Relaxed surfaces of Ag2SiTe3 (Imm2)

Miller indices refer to the conventional cell with roughly a = 4.4 Å, b = 13.1 Å, c = 6.4 Å. A slab's termination, or an adsorbate's site, needn't be the most stable one. Unless it was free, the lattice is the bulk crystal's, which may come from another functional.

A (010) slab (4 Ag, 2 Si and 6 Te atoms), relaxed in RPBE:
12
Lattice="4.4582 0 0 0 6.5707 0 0 0 25.4162" pbc="T T F"
Te 2.229 4.798 7.148
Ag 0 6.289 7.87
Si 2.229 3.571 9.328
Te 0 2.017 9.429
Te 2.229 4.92 11.489
Ag 0 0.059 11.558
Te 0 1.635 13.927
Ag 2.229 3.344 13.858
Te 2.229 5.302 15.987
Si 0 0.286 16.088
Ag 2.229 3.004 17.546
Te 0 1.513 18.269

A (010) slab with N added as an adsorbate (8 Ag, 1 N, 4 Si and 12 Te atoms), relaxed in RPBE with the first 16 atoms held:
25
Lattice="4.4582 6.5707 0 -4.4582 6.5707 0 0 0 25.4162" pbc="T T F"
Te -2.229 4.798 5.898
Te 2.229 4.798 5.898
Ag 0 6.289 6.62
Ag 0 12.86 6.62
Si -2.229 3.571 8.078
Si 2.229 3.571 8.078
Te 0 2.017 8.179
Te 0 8.588 8.179
Te -2.229 4.92 10.239
Te 2.229 4.92 10.239
Ag 0 0.059 10.308
Ag 0 6.63 10.308
Ag -2.229 3.344 12.608
Ag 2.229 3.344 12.608
Te 0 1.635 12.677
Te 0 8.206 12.677
N -1.043 5.496 14.526
Te 2.195 5.362 14.727
Si -0.046 6.803 14.824
Si -0.165 0.324 14.875
Te -2.86 4.882 14.935
Ag -2.262 9.656 16.277
Ag 2.069 9.328 16.764
Te 0.005 1.536 17.078
Te -0.239 7.931 17.086

A (010) slab (8 Ag, 4 Si and 12 Te atoms), relaxed in RPBE with the first 16 atoms held:
24
Lattice="4.4582 6.5707 0 -4.4582 6.5707 0 0 0 25.4162" pbc="T T F"
Te -2.229 4.798 5.898
Te 2.229 4.798 5.898
Ag 0 6.289 6.62
Ag 0 12.86 6.62
Si -2.229 3.571 8.078
Si 2.229 3.571 8.078
Te 0 2.017 8.179
Te 0 8.588 8.179
Te -2.229 4.92 10.239
Te 2.229 4.92 10.239
Ag 0 0.059 10.308
Ag 0 6.63 10.308
Ag -2.229 3.344 12.608
Ag 2.229 3.344 12.608
Te 0 1.635 12.677
Te 0 8.206 12.677
Te 2.216 5.309 14.742
Si -0.009 0.286 14.84
Te -2.248 5.3 14.75
Si -0.014 6.856 14.839
Ag -2.244 9.586 16.307
Ag 2.211 9.573 16.322
Te -0.014 1.516 17.023
Te -0.025 8.084 17.022
